Relaxed point defects in LiInZr2S6 (I41/amd)

Each is one defect in a periodic cell, named by the atoms that it adds and removes. Nearby atoms may have rearranged, and its site needn't be the most stable one. Unless it was free, the lattice is the bulk crystal's, which may come from another functional.

One interstitial Cu atom (CuIn8Li8S48Zr16), relaxed in r2SCAN+rVV10 with the lattice free:
81
Lattice="7.4356 7.4356 0 7.4423 -7.4423 0 -11.1635 11.1635 -16.0784" pbc="T T T"
S -5.512 5.571 -15.956
S -1.929 5.57 -15.956
S -5.516 13.03 -15.956
S -1.933 13.03 -15.955
Li -7.434 9.303 -14.767
Li -0.011 9.298 -14.767
Zr -5.513 5.61 -13.372
Zr -1.93 5.605 -13.372
S -3.719 7.358 -13.366
S -3.725 11.243 -13.366
Zr -5.515 12.996 -13.372
Zr -1.932 12.991 -13.372
S -3.722 3.778 -13.34
S -0.007 3.821 -13.332
S 0.005 7.337 -13.332
S 3.72 7.38 -13.34
S 0.003 11.259 -13.332
S -0.012 14.777 -13.332
Cu 3.717 9.297 -12.064
S -1.802 1.858 -10.787
S 1.778 1.861 -10.762
Zr 0.025 3.65 -10.755
S -1.759 5.573 -10.796
S 1.757 5.585 -10.796
Zr -7.413 7.51 -10.756
Zr -0.027 7.508 -10.755
S -1.78 9.297 -10.762
S 1.8 9.3 -10.787
Zr -0.032 11.091 -10.756
S -1.763 13.026 -10.796
S 1.754 13.01 -10.796
Li -3.72 5.589 -9.36
Li 3.718 5.569 -9.36
S -0.009 0.069 -8.172
S -0.01 3.651 -8.172
S 0.008 7.507 -8.172
S 0.007 11.09 -8.172
In 1.862 1.859 -8.028
In 5.578 1.857 -8.028
In 1.866 9.298 -7.999
In 5.567 9.296 -7.999
S 3.72 0.06 -7.926
S 3.72 3.656 -7.926
S 3.717 7.496 -7.928
S 3.716 11.098 -7.928
Li -0.001 5.579 -6.722
Li 7.438 5.576 -6.722
S 1.966 -1.861 -5.295
S 5.478 -1.861 -5.295
Zr 3.723 0.087 -5.326
S 1.936 1.856 -5.327
S 5.504 1.86 -5.327
Zr 3.717 3.629 -5.326
S 1.962 5.577 -5.295
S 5.474 5.577 -5.295
Zr 3.717 7.519 -5.323
S 1.932 9.297 -5.32
S 5.501 9.297 -5.32
Zr 3.717 11.075 -5.323
S 3.722 -3.617 -2.755
S 3.722 -0.106 -2.754
S 3.718 3.821 -2.754
S 3.718 7.333 -2.755
S 7.44 -3.648 -2.723
Zr 5.67 -1.86 -2.723
Zr 9.213 -1.866 -2.723
S 7.443 -0.079 -2.723
S 7.437 3.791 -2.729
Zr 5.66 5.576 -2.726
Zr 9.216 5.576 -2.726
S 7.438 7.36 -2.729
Li 3.72 1.858 -1.328
Li 11.159 1.855 -1.327
S 5.643 -1.863 -0.124
S 9.239 -1.863 -0.124
In 7.439 3.725 -0.05
S 5.637 5.576 -0.122
S 9.239 5.575 -0.122
In 7.437 7.426 -0.05
In 7.442 -3.721 -0.021
In 7.44 -0.005 -0.021
